Relaxed crystal structures

CaBr2·6H2O (P321), relaxed in r2SCAN+D3:
{"group": "P321", "cell": {"a": 8.057, "c": 3.92}, "sites": [["Ca", "1a", 0, 0, 0], ["O", "3e", 0.3013, 0, 0], ["O", "3f", 0.795, 0, 0.5], ["H", "6g", 0.0967, 0.4226, 0.0978], ["H", "6g", 0.1095, 0.7757, 0.5272], ["Br", "2d", "1/3", "2/3", 0.4408]]}

Ca(OH)2 (Pmn21), relaxed in r2SCAN+D3:
{"group": "Pmn2_1", "cell": {"a": 3.551, "b": 5.89, "c": 4.895}, "sites": [["Ca", "2a", 0, 0.2712, 0], ["O", "2a", 0, 0.6205, 0.7899], ["O", "2a", 0, -0.0754, 0.2711], ["H", "2a", 0, 0.7272, 0.9402], ["H", "2a", 0, 0.0221, 0.4307]]}

Ca(OH)2 (Pna21), relaxed in r2SCAN+D3:
{"group": "Pna2_1", "cell": {"a": 6.228, "b": 6.79, "c": 4.886}, "sites": [["Ca", "4a", 0.2271, 0.8793, 0], ["O", "4a", 0.0762, 0.1484, 0.779], ["O", "4a", 0.4254, 0.1066, 0.2761], ["H", "4a", 0.0243, 0.2213, 0.9356], ["H", "4a", 0.4104, 0.0202, 0.4334]]}

Ca(OH)2·H2O (Cmc21), relaxed in r2SCAN+D3:
{"group": "Cmc2_1", "cell": {"a": 3.6, "b": 16.764, "c": 4.84}, "sites": [["Ca", "4a", 0, 0.1656, 0], ["O", "4a", 0, 0.285, 0.7633], ["O", "4a", 0, 0.5987, 0.7586], ["O", "4a", 0, 0.0659, 0.3598], ["H", "4a", 0, 0.3189, 0.9249], ["H", "4a", 0, 0.5457, 0.8362], ["H", "8b", 0.2083, 0.0733, 0.4913]]}

Ca2(OH)4·3H2O (C2), relaxed in r2SCAN+D3:
{"group": "C2", "cell": {"a": 20.071, "b": 4.754, "c": 3.59, "beta": 94.3}, "sites": [["Ca", "4c", 0.1796, 0, 0.7206], ["O", "4c", 0.281, 0.7726, 0.762], ["O", "4c", 0.1218, 0.7578, 0.1987], ["O", "4c", 0.0928, 0.3614, 0.6907], ["O", "2a", 0, 0.0339, 0], ["H", "4c", 0.3099, 0.9354, 0.7709], ["H", "4c", 0.0778, 0.847, 0.1698], ["H", "4c", 0.101, 0.4984, 0.901], ["H", "4c", 0.0968, 0.4901, 0.4754], ["H", "4c", 0.024, 0.1597, 0.8409]]}

Ca(OH)2·H2O (Pmm2), relaxed in r2SCAN+D3:
{"group": "Pmm2", "cell": {"a": 3.903, "b": 3.876, "c": 4.423}, "sites": [["Ca", "1a", 0, 0, 0], ["O", "1c", 0.5, 0, 0.2335], ["O", "1d", 0.5, 0.5, 0.7636], ["O", "1b", 0, 0.5, 0.3464], ["H", "1c", 0.5, 0, 0.4505], ["H", "1d", 0.5, 0.5, -0.0176], ["H", "2f", 0.202, 0.5, 0.482]]}

Ca(OH)Br·H2O (Pmm2), relaxed in r2SCAN+D3:
{"group": "Pmm2", "cell": {"a": 3.921, "b": 4.168, "c": 5.645}, "sites": [["Ca", "1a", 0, 0, 0], ["O", "1c", 0.5, 0, 0.1924], ["Br", "1d", 0.5, 0.5, 0.7101], ["O", "1b", 0, 0.5, 0.2175], ["H", "1c", 0.5, 0, 0.3627], ["H", "2f", 0.198, 0.5, 0.3211]]}

Ca2(OH)4·3H2O (C2), relaxed in r2SCAN:
{"group": "C2", "cell": {"a": 20.267, "b": 4.789, "c": 3.606, "beta": 93.91}, "sites": [["Ca", "4c", 0.18, 0, 0.7231], ["O", "4c", 0.2803, 0.7699, 0.7608], ["O", "4c", 0.1226, 0.7599, 0.2032], ["O", "4c", 0.0947, 0.3629, 0.6979], ["O", "2a", 0, 0.0359, 0], ["H", "4c", 0.3089, 0.9316, 0.7688], ["H", "4c", 0.0789, 0.8468, 0.1756], ["H", "4c", 0.1024, 0.4989, 0.9068], ["H", "4c", 0.0984, 0.4905, 0.4834], ["H", "4c", 0.0245, 0.1605, 0.845]]}
